Relaxed structures from a DFT study of Ni substituting for Si at the asymmetric 104° grain boundary (2 -3 5)/(-1 0 -1) in MnP-type NiSi

They can include metastable forms and reference structures, such as a clean host or a free molecule. Learned potentials proposed many of the starting structures, and made any amorphous part.

A form of the boundary (Ni180Si148), relaxed in r2SCAN:
328
Lattice="8.2657 0 0.001 -1.4951 15.2944 0.0014 -3.5345 6.371 30.1792" pbc="T T T"
Si 4.072 1.312 0.043
Si 3.774 9.519 0.28
Ni 2.821 11.632 0.314
Ni 6.907 11.576 0.294
Si -0.266 15.322 0.531
Ni 0.681 13.231 0.629
Ni 4.824 13.292 0.596
Ni 5.054 5.753 0.826
Si 0.861 8.216 0.795
Si 1.925 3.692 0.907
Ni 0.954 5.802 0.9
Si 0.758 10.869 0.863
Ni 7.093 7.409 1.242
Ni 2.979 7.486 1.223
Si 6.156 9.537 1.346
Si 7.344 2.373 1.437
Si 7.15 5.027 1.398
Si -1.354 13.249 1.821
Ni 1.798 15.348 1.818
Ni 5.975 15.334 1.774
Si 4.347 3.704 1.975
Ni 1.243 1.719 2.056
Ni 5.315 1.592 2.214
Si 5.043 7.437 2.338
Si 4.059 11.918 2.318
Si 3.882 14.547 2.357
Ni -0.082 9.506 2.518
Ni 4.092 9.524 2.526
Si 2.124 6.179 2.863
Ni 1.978 11.153 2.852
Ni 6.186 11.21 2.859
Si 1.082 13.317 2.925
Ni 6.37 3.723 3.086
Ni 2.332 3.851 3.13
Si 2.014 8.721 3.084
Ni 4.265 5.525 3.295
Ni 0.049 5.362 3.36
Si 3.275 1.732 3.554
Si -0.889 7.454 3.561
Si 0.305 3.113 3.721
Si -1.064 15.744 3.793
Si -0.05 11.165 4.091
Ni 3.119 13.169 4.11
Ni -0.932 13.304 4.082
Ni 5.082 14.975 4.269
Ni 5.296 7.443 4.504
Si 5.268 9.766 4.496
Si 5.858 1.896 4.571
Si 5.279 12.592 4.56
Ni 1.065 14.935 4.562
Ni 4.382 3.644 4.702
Si 6.328 5.28 4.739
Ni 1.145 7.216 4.655
Ni 3.191 9.01 4.98
Ni -0.854 9.186 5.012
Si 2.759 5.491 5.147
Si 2.278 11.114 5.119
Ni -0.3 2.012 5.507
Ni 1.946 3.362 5.584
Si 3.194 14.737 5.721
Ni 3.874 1.633 5.934
Ni 0.138 4.883 5.851
Ni -1.207 14.919 5.933
Ni 4.373 11.209 6.048
Ni -1.048 6.963 6.068
Ni 4.841 5.819 6.329
Si 1.032 8.74 6.266
Si 0.356 13.337 6.31
Si 0.22 16.541 6.293
Ni 0.3 11.037 6.381
Ni 6.092 3.546 6.519
Ni 5.18 8.468 6.647
Ni -1.771 12.651 6.57
Ni 2.689 7.14 6.694
Si 6.363 10.432 6.719
Ni 2.52 12.74 6.736
Ni 4.679 16.129 6.677
Si 3.753 3.849 6.944
Ni 2.553 10.037 7.181
Si 0.216 3.171 7.403
Ni 1.581 15.075 7.36
Si 0.634 6.582 7.534
Ni -0.771 8.85 7.751
Si 5.822 14.52 7.767
Ni 1.846 4.68 7.89
Si 4.623 12.406 7.916
Si 6.118 6.927 8.067
Ni -1.16 16.34 8.089
Si 3.747 8.271 8.309
Si 3.173 16.654 8.295
Ni 2.591 2.23 8.371
Ni 4.805 10.215 8.42
Ni -0.668 4.944 8.467
Ni 3.886 5.921 8.569
Si 0.726 10.506 8.642
Ni 6.648 2.395 8.678
Si 5.465 4.314 8.696
Ni 1.534 8.371 8.685
Ni -0.426 14.064 8.696
Ni 3.793 14.4 8.668
Ni -1.351 11.463 8.799
Si 1.719 13.436 8.868
Ni 2.726 11.485 9.021
Ni -0.343 7.118 9.611
Ni 0.549 3.038 9.898
Si 2.672 3.973 10.018
Ni 4.584 2.791 10.132
Ni 1.837 6.079 10.112
Ni -2.279 15.239 10.114
Ni 1.987 15.449 10.059
Si -0.137 16.171 10.121
Ni 5.875 6.036 10.162
Ni -0.676 9.444 10.208
Ni 3.352 9.27 10.327
Ni 0.591 12.159 10.302
Ni 4.699 12.319 10.272
Si -1.461 13.103 10.449
Si 3.881 7.058 10.495
Si 5.518 10.196 10.486
Si -0.289 5.089 10.745
Si 1.25 8.294 10.944
Si 3.939 14.435 10.949
Si 5.265 17.413 10.882
Si 2.626 11.366 11.206
Si 5.577 4.336 11.631
Si -1.393 7.603 11.59
Si 1.54 13.74 11.701
Si 2.877 16.648 11.792
Si 0.183 10.595 11.856
Si 1.417 2.679 12.076
Si 2.709 5.639 12.227
Si -1.309 14.945 12.267
Ni 3.533 3.513 12.41
Ni 0.646 6.55 12.41
Si 4.238 8.744 12.384
Si 5.615 11.904 12.417
Ni 0.775 15.846 12.419
Ni -0.62 3.572 12.46
Ni 4.872 6.511 12.474
Ni -1.931 9.691 12.541
Ni 4.911 15.816 12.535
Ni 2.153 9.63 12.622
Ni -0.506 12.798 12.552
Ni 3.556 12.86 12.606
Ni 1.511 4.395 13.823
Ni 5.589 4.424 13.928
Ni 2.853 7.419 13.862
Ni -1.336 7.493 13.87
Ni 4.279 10.578 13.897
Ni -2.559 13.71 13.935
Ni -1.229 16.752 13.853
Si -0.559 5.335 14.04
Si 0.79 8.355 14.049
Ni 0.089 10.595 14.04
Ni 1.508 13.733 13.992
Ni 2.83 16.742 14.013
Si 2.209 11.53 14.081
Si 4.967 17.608 14.113
Si 3.643 14.603 14.187
Si 3.538 3.562 14.694
Si 4.867 6.538 14.72
Si 0.779 15.867 14.726
Si -1.99 9.65 14.778
Si -0.547 12.789 14.799
Si 3.787 8.88 15.38
Si 5.229 12.018 15.401
Si 2.461 5.802 15.453
Si -1.627 15.131 15.459
Si -0.299 18.106 15.485
Si -0.404 7.066 15.991
Si -1.727 4.061 16.066
Si 1.031 10.139 16.098
Ni 3.151 11.073 16.139
Si 2.45 13.313 16.13
Si 3.799 16.334 16.138
Ni 0.41 4.927 16.166
Ni 1.732 7.935 16.187
Ni 5.798 7.958 16.244
Ni 4.469 4.917 16.326
Ni -1.039 11.09 16.282
Ni 0.386 14.249 16.317
Ni 4.576 14.176 16.309
Ni -2.349 17.244 16.251
Ni 1.729 17.274 16.356
Ni -1.671 5.853 17.644
Ni -0.316 8.809 17.573
Ni 3.745 8.87 17.627
Ni 1.087 12.038 17.557
Ni 5.171 11.977 17.638
Ni -1.632 15.158 17.705
Ni 3.86 18.096 17.719
Ni 2.465 5.823 17.76
Si -2.376 9.764 17.762
Si -0.999 12.925 17.795
Ni 2.594 15.119 17.769
Ni -0.294 18.155 17.769
Si 4.548 6.724 17.912
Si 0.53 16.029 17.951
Si 1.822 18.989 18.103
Si 3.057 11.074 18.323
Si 0.363 5.02 18.387
Si 1.7 7.928 18.478
Si -2.337 17.333 18.548
Si 4.633 14.066 18.589
Si 0.614 10.303 18.973
Si -0.699 7.233 19.23
Si 1.99 13.374 19.235
Si -2.026 4.255 19.297
Si 3.528 16.579 19.434
Si 4.701 8.566 19.73
Si -2.279 11.472 19.693
Si -0.642 14.611 19.684
Ni -1.459 9.35 19.907
Ni 2.649 9.51 19.877
Ni -0.112 12.399 19.852
Ni 3.915 12.225 19.971
Ni -2.635 15.632 20.017
Ni -1.344 18.877 20.047
Si 3.377 5.498 20.058
Ni 1.252 6.219 20.12
Ni 5.518 6.429 20.065
Ni 1.402 15.59 20.067
Si 0.567 17.696 20.161
Ni 2.691 18.63 20.281
Ni 3.583 14.551 20.568
Ni 0.514 10.184 21.157
Si 1.521 8.232 21.311
Ni 4.591 10.205 21.38
Ni -0.553 7.269 21.511
Ni 3.665 7.604 21.483
Si 2.513 11.163 21.537
Ni 1.706 13.297 21.494
Si -2.225 17.354 21.483
Ni -3.408 19.273 21.501
Ni -0.647 15.747 21.61
Ni 3.908 16.724 21.712
Ni -1.565 11.454 21.759
Ni 0.649 19.438 21.808
Si 0.066 5.014 21.884
Si -0.507 13.398 21.87
Ni 4.399 5.329 22.09
Si -2.879 14.742 22.112
Si -1.383 9.262 22.263
Ni 1.393 16.988 22.289
Si -2.582 7.149 22.412
Ni 4.01 12.818 22.428
Si 2.606 15.086 22.645
Ni 1.659 6.594 22.818
Si 3.024 18.497 22.776
Ni 0.686 11.632 22.998
Si -0.513 17.82 23.235
Ni 0.719 8.929 23.443
Ni -1.44 5.54 23.502
Si -3.123 11.236 23.46
Ni -1.94 13.2 23.532
Ni 0.55 14.529 23.485
Ni 5.011 9.017 23.609
Ni -2.852 18.123 23.66
Ni 2.94 10.631 23.798
Si 3.02 5.127 23.886
Si 2.883 8.332 23.869
Si 2.208 12.929 23.913
Ni -1.601 15.849 23.85
Ni -1.133 10.459 24.131
Ni 4.288 14.705 24.111
Ni 4.447 6.749 24.246
Ni -0.634 20.036 24.245
Ni 3.102 16.785 24.327
Si 0.046 6.932 24.458
Ni 1.293 18.306 24.595
Ni 3.539 19.656 24.672
Si 0.481 16.178 25.032
Si 0.961 10.554 25.059
Ni 4.094 12.483 25.167
Ni 0.048 12.659 25.199
Si -3.089 16.389 25.44
Ni 2.094 14.453 25.524
Ni -1.142 18.025 25.477
Ni 2.175 6.733 25.617
Si -2.039 9.077 25.619
Si -2.618 19.773 25.608
Si -2.028 11.903 25.683
Ni -2.057 14.225 25.675
Ni -1.843 6.694 25.91
Ni 4.172 8.365 26.097
Ni 0.121 8.499 26.069
Si 3.289 10.503 26.088
Si 4.303 5.925 26.386
Si 2.935 18.555 26.458
Si 4.129 14.214 26.618
Si -0.035 19.937 26.625
Ni 3.191 16.306 26.819
Ni -1.025 16.144 26.884
Ni 0.907 17.818 27.049
Si 1.226 12.948 27.095
Ni -3.13 17.945 27.093
Si 2.158 8.352 27.254
Ni -2.947 10.458 27.32
Ni 1.262 10.516 27.327
Si 1.116 15.489 27.316
Ni -0.852 12.145 27.653
Ni 3.322 12.162 27.661
Si -0.643 7.122 27.822
Si -1.803 14.231 27.841
Si -0.819 9.751 27.861
Ni -2.076 20.076 27.965
Ni 1.997 19.949 28.122
Si -1.107 17.965 28.204
Ni -2.735 6.334 28.405
Ni 1.442 6.321 28.361
Si 4.594 8.42 28.358
Si -4.104 19.296 28.742
Si -2.917 12.131 28.833
Si -3.911 16.641 28.781
Ni -3.854 14.259 28.937
Ni 0.261 14.183 28.956
Si 2.481 10.8 29.315
Ni 2.286 15.866 29.279
Si 1.315 17.977 29.272
Si 2.379 13.453 29.384
Ni -1.815 15.916 29.353
Si 3.506 6.346 29.648
Ni -1.585 8.376 29.583
Ni 2.559 8.437 29.55
Ni 0.419 10.037 29.865
Ni -3.667 10.092 29.885
Si -0.535 12.149 29.899
Si -0.833 20.357 30.136

A form of the boundary (Ni180Si148), relaxed in r2SCAN:
328
Lattice="8.2657 0 0.0002 -1.4951 15.2944 0.0106 -3.5112 6.4594 30.1282" pbc="T T T"
Si 4.088 1.314 0.047
Si 3.773 9.515 0.278
Ni 2.81 11.628 0.287
Ni 6.891 11.575 0.277
Si -0.282 15.324 0.542
Ni 0.661 13.229 0.598
Ni 4.817 13.287 0.565
Ni 5.059 5.754 0.843
Si 0.873 8.206 0.781
Si 0.748 10.866 0.843
Si 1.938 3.697 0.928
Ni 0.969 5.802 0.929
Ni 2.989 7.486 1.235
Ni 7.114 7.398 1.261
Si 6.175 9.521 1.319
Si 7.159 5.025 1.414
Si 7.353 2.378 1.458
Si -1.376 13.247 1.809
Ni 5.95 15.336 1.755
Ni 1.775 15.352 1.791
Si 4.353 3.726 2.004
Ni 1.241 1.72 2.074
Ni 5.31 1.596 2.213
Si 5.057 7.436 2.344
Si 4.057 11.914 2.286
Si 3.855 14.535 2.303
Ni -0.061 9.499 2.512
Ni 4.121 9.52 2.527
Ni 1.985 11.153 2.821
Ni 6.18 11.187 2.844
Si 2.141 6.209 2.915
Si 1.063 13.296 2.879
Ni 6.386 3.713 3.102
Ni 2.325 3.875 3.141
Si 2.046 8.741 3.096
Ni 4.266 5.54 3.344
Ni 0.065 5.389 3.366
Si 3.269 1.764 3.528
Si -0.841 7.492 3.581
Si 0.315 3.126 3.755
Si -1.148 15.759 3.779
Si -0.043 11.166 4.049
Ni 3.11 13.159 4.057
Ni -0.959 13.27 4.074
Ni 5.035 14.977 4.195
Ni 0.978 14.98 4.413
Ni 5.324 7.461 4.497
Si 5.323 9.767 4.534
Si 5.846 1.87 4.587
Si 5.285 12.395 4.572
Ni 4.386 3.628 4.683
Si 6.356 5.279 4.714
Ni 1.2 7.276 4.723
Ni 3.239 8.994 5.014
Ni -0.779 9.204 5.048
Si 2.317 11.064 5.095
Si 2.706 5.522 5.253
Ni -0.314 2.016 5.533
Ni 1.974 3.337 5.601
Si 2.974 14.858 5.555
Ni 0.203 4.886 5.825
Ni 3.833 1.663 5.943
Ni -1.281 14.901 5.915
Ni -0.979 6.94 5.982
Si 0.403 13.412 6.185
Ni 4.83 5.806 6.251
Si 1.276 8.939 6.272
Ni 4.306 10.983 6.267
Ni 0.362 11.083 6.318
Ni 4.592 13.626 6.258
Si 0.199 16.496 6.275
Ni 6.133 3.553 6.478
Ni 5.272 8.495 6.624
Ni -1.608 12.589 6.658
Ni 2.422 12.667 6.688
Ni 4.642 16.098 6.684
Ni 2.852 7.263 6.787
Si 6.44 10.404 6.838
Si 3.808 3.839 6.942
Si 0.276 3.204 7.398
Ni 1.605 15.099 7.414
Si 0.753 6.72 7.485
Ni -0.632 8.781 7.687
Ni 1.912 4.771 7.806
Si 6.198 6.769 7.899
Si 3.687 9.254 7.934
Si 5.904 14.53 7.878
Si 4.667 12.243 8.059
Ni -1.12 16.368 8.081
Ni 2.613 2.287 8.346
Si 3.181 16.651 8.315
Ni -0.548 5.028 8.43
Ni 3.973 5.854 8.541
Si 5.594 4.333 8.647
Ni 1.66 8.587 8.618
Si 0.549 10.593 8.581
Ni 6.678 2.378 8.653
Ni 3.828 14.398 8.693
Ni 2.708 11.211 8.822
Si 1.79 13.33 8.797
Ni -0.335 14.15 8.805
Ni -1.509 11.537 8.908
Ni 5.437 8.397 9.171
Ni -0.25 7.2 9.611
Ni 0.576 3.088 9.87
Si 2.693 4.047 9.972
Ni 1.924 6.181 10.024
Ni 1.952 15.393 10.045
Ni 4.616 2.879 10.089
Ni 5.939 6.08 10.122
Ni -2.273 15.325 10.129
Si -0.119 16.231 10.133
Ni -0.704 9.495 10.187
Ni 3.398 9.326 10.309
Ni 0.565 12.205 10.272
Ni 4.632 12.346 10.297
Si 3.949 7.138 10.399
Si 5.487 10.271 10.425
Si -1.493 13.189 10.481
Si -0.222 5.15 10.711
Si 1.298 8.385 10.887
Si 3.931 14.482 10.941
Si 5.275 17.484 10.87
Si 2.606 11.394 11.093
Si -1.417 7.681 11.547
Si 5.61 4.41 11.604
Si 1.522 13.747 11.685
Si 2.867 16.695 11.726
Si 0.19 10.636 11.829
Si 1.442 2.74 12.057
Si 2.736 5.708 12.165
Ni 0.674 6.623 12.346
Si -1.305 15.008 12.274
Ni -0.595 3.64 12.432
Ni 3.554 3.577 12.369
Ni 4.885 6.558 12.438
Si 4.254 8.787 12.387
Si 5.607 11.941 12.421
Ni 0.787 15.895 12.397
Ni -1.921 9.762 12.527
Ni -0.524 12.84 12.548
Ni 4.901 15.873 12.51
Ni 2.176 9.688 12.584
Ni 3.545 12.884 12.57
Ni 1.531 4.458 13.792
Ni -1.317 7.549 13.834
Ni 2.855 7.462 13.831
Ni -1.222 16.813 13.831
Ni 5.606 4.479 13.898
Ni 4.285 10.624 13.878
Ni -2.555 13.768 13.918
Si -0.537 5.4 14.009
Si 0.801 8.416 14.012
Ni 0.098 10.651 14.013
Ni 1.514 13.774 13.963
Ni 2.842 16.791 13.968
Si 2.217 11.571 14.056
Si 4.974 17.664 14.086
Si 3.644 14.646 14.155
Si 3.553 3.608 14.659
Si 4.88 6.585 14.685
Si 0.791 15.922 14.697
Si -1.973 9.704 14.754
Si -0.538 12.85 14.788
Si 3.798 8.925 15.336
Si 2.469 5.853 15.427
Si 5.233 12.071 15.37
Si -1.619 15.19 15.439
Si -0.293 18.167 15.465
Si -1.714 4.111 16.038
Si -0.384 7.129 15.969
Si 1.043 10.203 16.068
Ni 3.162 11.123 16.111
Si 2.459 13.359 16.112
Si 3.797 16.375 16.115
Ni 0.418 4.984 16.156
Ni 1.746 8.001 16.16
Ni 5.815 8.006 16.206
Ni -1.025 11.151 16.246
Ni -2.346 17.295 16.225
Ni 4.482 4.961 16.293
Ni 4.577 14.225 16.29
Ni 0.405 14.313 16.293
Ni 1.729 17.317 16.332
Ni 1.084 12.087 17.539
Ni -1.64 5.902 17.614
Ni -0.285 8.89 17.554
Ni 3.784 8.935 17.576
Ni 5.181 12.013 17.597
Ni 2.473 5.879 17.726
Si -2.347 9.834 17.702
Si -0.994 12.988 17.737
Ni -1.625 15.217 17.685
Ni 3.855 18.135 17.692
Si 4.566 6.767 17.85
Ni 2.586 15.152 17.778
Ni -0.294 18.197 17.755
Si 0.524 16.067 17.959
Si 1.818 19.035 18.067
Si 3.07 11.139 18.295
Si 0.393 5.08 18.398
Si 1.738 8.028 18.439
Si -2.349 17.365 18.519
Si 4.678 14.094 18.577
Si 0.654 10.381 19.031
Si -0.671 7.293 19.182
Si 1.962 13.389 19.237
Si -2.014 4.29 19.253
Si 3.482 16.624 19.413
Si 4.753 8.586 19.643
Si -2.227 11.503 19.698
Si -0.689 14.637 19.724
Ni -1.372 9.428 19.827
Ni -0.138 12.448 19.815
Ni 2.695 9.57 19.852
Ni 3.964 12.279 19.937
Si 3.379 5.544 19.991
Ni 5.533 6.45 19.995
Ni -2.679 15.695 20.002
Ni -1.356 18.896 20.035
Ni 1.308 6.382 20.078
Ni 1.336 15.594 20.1
Si 0.567 17.728 20.151
Ni 2.684 18.687 20.254
Ni 3.511 14.575 20.512
Ni -2.177 13.378 20.953
Ni 4.769 10.238 21.216
Ni 3.595 7.624 21.319
Si 1.47 8.445 21.327
Ni 0.552 10.564 21.302
Ni -0.567 7.377 21.431
Si 2.711 11.182 21.543
Ni 1.6 13.188 21.505
Si -2.334 17.442 21.477
Ni -3.418 19.397 21.471
Ni -0.713 15.92 21.583
Ni 3.809 16.747 21.694
Si 0.079 5.124 21.809
Ni 0.647 19.488 21.778
Ni 4.38 5.407 22.043
Si -1.407 9.532 22.064
Si -2.644 7.245 22.246
Si -0.427 12.521 22.19
Si -2.938 15.006 22.225
Ni 1.348 17.004 22.317
Ni 3.892 12.994 22.437
Si 2.507 15.055 22.638
Ni 1.655 6.676 22.71
Si 2.984 18.57 22.725
Si -0.548 17.936 23.182
Si -3.18 11.371 23.286
Ni 0.409 14.511 23.337
Ni -1.382 5.676 23.44
Ni 0.838 9.107 23.435
Ni 4.868 9.186 23.466
Ni -2.012 13.28 23.5
Ni -2.873 18.222 23.645
Si 3.061 5.279 23.849
Ni 2.898 10.692 23.806
Ni -1.332 8.149 23.866
Si 2.858 8.363 23.939
Ni -1.046 10.791 23.857
Si 1.985 12.836 23.852
Ni -1.57 15.969 23.872
Ni 4.24 14.835 24.142
Ni 4.542 6.874 24.209
Ni -0.573 20.112 24.181
Ni 3.057 16.889 24.299
Ni 1.286 18.438 24.523
Si 0.286 6.917 24.569
Ni 3.574 19.759 24.591
Si 0.554 16.253 24.87
Si 0.943 10.711 25.028
Ni 4.04 12.571 25.075
Ni 0.021 12.781 25.109
Ni 2.06 14.498 25.401
Si -3.096 16.496 25.41
Ni -1.126 18.146 25.44
Si -2.586 19.905 25.537
Si -2.025 9.379 25.552
Si -2.063 12.007 25.59
Ni -2.064 14.314 25.626
Ni 2.282 6.795 25.711
Ni -1.775 6.798 25.929
Ni 4.219 8.505 26.05
Ni 0.15 8.616 26.066
Si 3.303 10.609 26.075
Si 4.409 6.016 26.345
Si 2.945 18.649 26.369
Si 4.101 14.283 26.542
Si -0.008 20.011 26.596
Ni -1.005 16.235 26.78
Ni 3.195 16.386 26.758
Si 1.215 13.034 27.028
Ni 0.935 17.9 26.983
Ni -3.126 18.062 27.022
Si 2.197 8.479 27.245
Si 1.119 15.566 27.209
Ni -2.92 10.588 27.279
Ni 1.275 10.622 27.303
Ni -0.861 12.255 27.597
Ni 3.321 12.275 27.612
Si -0.595 7.24 27.821
Si -0.797 9.861 27.838
Si -1.797 14.338 27.78
Ni -2.05 20.178 27.911
Si -1.093 18.049 28.119
Ni 2.019 20.055 28.05
Ni 1.485 6.423 28.333
Si 4.636 8.527 28.315
Ni -2.69 6.439 28.369
Si -3.899 16.75 28.71
Si -4.093 19.397 28.666
Si -2.914 12.254 28.804
Ni 0.272 14.289 28.888
Ni -3.854 14.377 28.863
Ni 2.291 15.972 29.195
Si 1.322 18.078 29.196
Si 2.512 10.909 29.281
Si 2.388 13.569 29.343
Ni -1.799 16.02 29.281
Ni 2.6 8.546 29.526
Si 3.542 6.45 29.581
Ni -1.557 8.487 29.558
Ni 0.451 10.146 29.837
Ni -3.631 10.199 29.847
Si -0.513 12.26 29.845
Si -0.828 20.461 30.076
